Relaxed crystal structures

KLi2As (Pmmn), relaxed in HSE06:
{"group": "Pmmn", "origin": 2, "cell": {"a": 4.435, "b": 6.686, "c": 6.272}, "sites": [["K", "2a", 0.25, 0.25, 0.0991], ["Li", "4e", 0.25, 0.0556, 0.5948], ["As", "2b", 0.25, 0.75, 0.3402]]}

KMgAs (P4/nmm), relaxed in HSE06:
{"group": "P4/nmm", "origin": 2, "cell": {"a": 4.558, "c": 7.764}, "sites": [["K", "2c", 0.25, 0.25, 0.6431], ["Mg", "2a", 0.75, 0.25, 0], ["As", "2c", 0.25, 0.25, 0.1904]]}

K3Cu3As2 (R-3m), relaxed in HSE06:
{"group": "R-3m", "cell": {"a": 5.834, "c": 20.622}, "sites": [["K", "3b", 0, 0, 0.5], ["K", "6c", 0, 0, 0.0907], ["Cu", "9e", 0.5, 0, 0], ["As", "6c", 0, 0, 0.2536]]}

K3Ag3As2 (R-3m), relaxed in HSE06:
{"group": "R-3m", "cell": {"a": 6.062, "c": 21.5}, "sites": [["K", "3b", 0, 0, 0.5], ["K", "6c", 0, 0, 0.0927], ["Ag", "9e", 0.5, 0, 0], ["As", "6c", 0, 0, 0.2467]]}

KCaAs (P4/nmm), relaxed in HSE06:
{"group": "P4/nmm", "origin": 2, "cell": {"a": 5.118, "c": 7.701}, "sites": [["K", "2c", 0.25, 0.25, 0.6236], ["Ca", "2a", 0.75, 0.25, 0], ["As", "2c", 0.25, 0.25, 0.1924]]}

K2SiAs2 (Ibam), relaxed in HSE06:
{"group": "Ibam", "cell": {"a": 13.335, "b": 7.026, "c": 6.376}, "sites": [["K", "8j", 0.3564, 0.1646, 0], ["Si", "4a", 0, 0, 0.25], ["As", "8j", 0.0994, 0.1658, 0]]}

K3LiCu2As2 (C2/m), relaxed in HSE06:
{"group": "C2/m", "cell": {"a": 10.172, "b": 5.834, "c": 7.717, "beta": 113.79}, "sites": [["K", "2d", 0.5, 0, 0.5], ["K", "4i", 0.0997, 0, 0.2837], ["Li", "2b", 0, 0.5, 0], ["Cu", "4e", 0.25, 0.25, 0], ["As", "4i", 0.2453, 0, 0.7596]]}

K3LiAg2As2 (C2/m), relaxed in HSE06:
{"group": "C2/m", "cell": {"a": 10.178, "b": 6.098, "c": 7.924, "beta": 113.32}, "sites": [["K", "2d", 0.5, 0, 0.5], ["K", "4i", 0.0938, 0, 0.2879], ["Li", "2b", 0, 0.5, 0], ["Ag", "4e", 0.25, 0.25, 0], ["As", "4i", 0.2549, 0, 0.7456]]}
